Tetragonal LaRhPdIn2 from first principles

The starting structure is a guess, made by putting other elements into a known structure and scaling its cell.

Method
Our DFT code relaxed the cell in r2SCAN, with our DFT code's soft PAW datasets, plane waves to 500 eV, Gaussian smearing of 0.1 eV. That geometry also served for the hybrid HSE06 (our DFT code). A copy was also relaxed with PBEsol (our DFT code) and the machine-learned potential PET-OMAD-S.

Computing times, on virtual CPUs of a shared AMD EPYC server
Method | k-points | One run
r2SCAN (our DFT code) | 7×7×3 | 59 s on 1 CPU
r2SCAN (VASP) | 7×7×3 | not given
PBEsol (our DFT code) | 7×7×3 | 33 s on 1 CPU
r2SCAN+rVV10 (our DFT code) | 7×7×3 | 37 s on 1 CPU
OFR2 (VASP) | 7×7×3 | not given
HSE06 (our DFT code) | 7×7×3 | 2.2 min on 6 CPUs
PET-OMAD-S | n/a | under 1 s on 1 CPU
One run is the wall time to compute the 10-atom cell from scratch, at fixed geometry with those k-points, plus any analysis of its bands, orbitals and charges, which differs between methods.

HSE06 tends to make a metal's bands too wide and its moments too large, so a GGA is often nearer to measurement. The density of states is a broadened average over interpolated bands, and can be 20% or more from the value at the Fermi level itself.

Structure
The crystal is tetragonal (P4/nmm). Its primitive cell in fractional coordinates:
a, b, c = 4.594, 4.594, 10.65 Å; α, β, γ = 90°, 90°, 90°
Rh 0 0 0
Rh 0.5 0.5 0
Pd 0.5 0 0.6328
Pd 0 0.5 0.3672
In 0 0 0.5
In 0.5 0.5 0.5
In 0.5 0 0.8777
In 0 0.5 0.1223
La 0.5 0 0.2276
La 0 0.5 0.7724

Properties
Property | r2SCAN | HSE06 | PBEsol | PET-OMAD-S
Formation energy (eV/atom) | −0.707 | n/a | −0.594 | −0.591
Volume per atom (Å³) | 22.48 | n/a | 21.92 | 22.10
Bulk modulus (GPa) | n/a | n/a | 99 | n/a
Density of states at E_F (states/eV per atom) | 0.62 | 0.51 | 0.65 | n/a
Highest phonon at Γ (cm⁻¹) | n/a | n/a | 216 | 209

It has no band gap in r2SCAN. It has none in HSE06 either.

Stability
At 0 K, PBEsol finds no imaginary vibration at the zone centre, though PET-OMAD-S finds it unstable, with imaginary vibration at the zone centre (down to 36i cm⁻¹).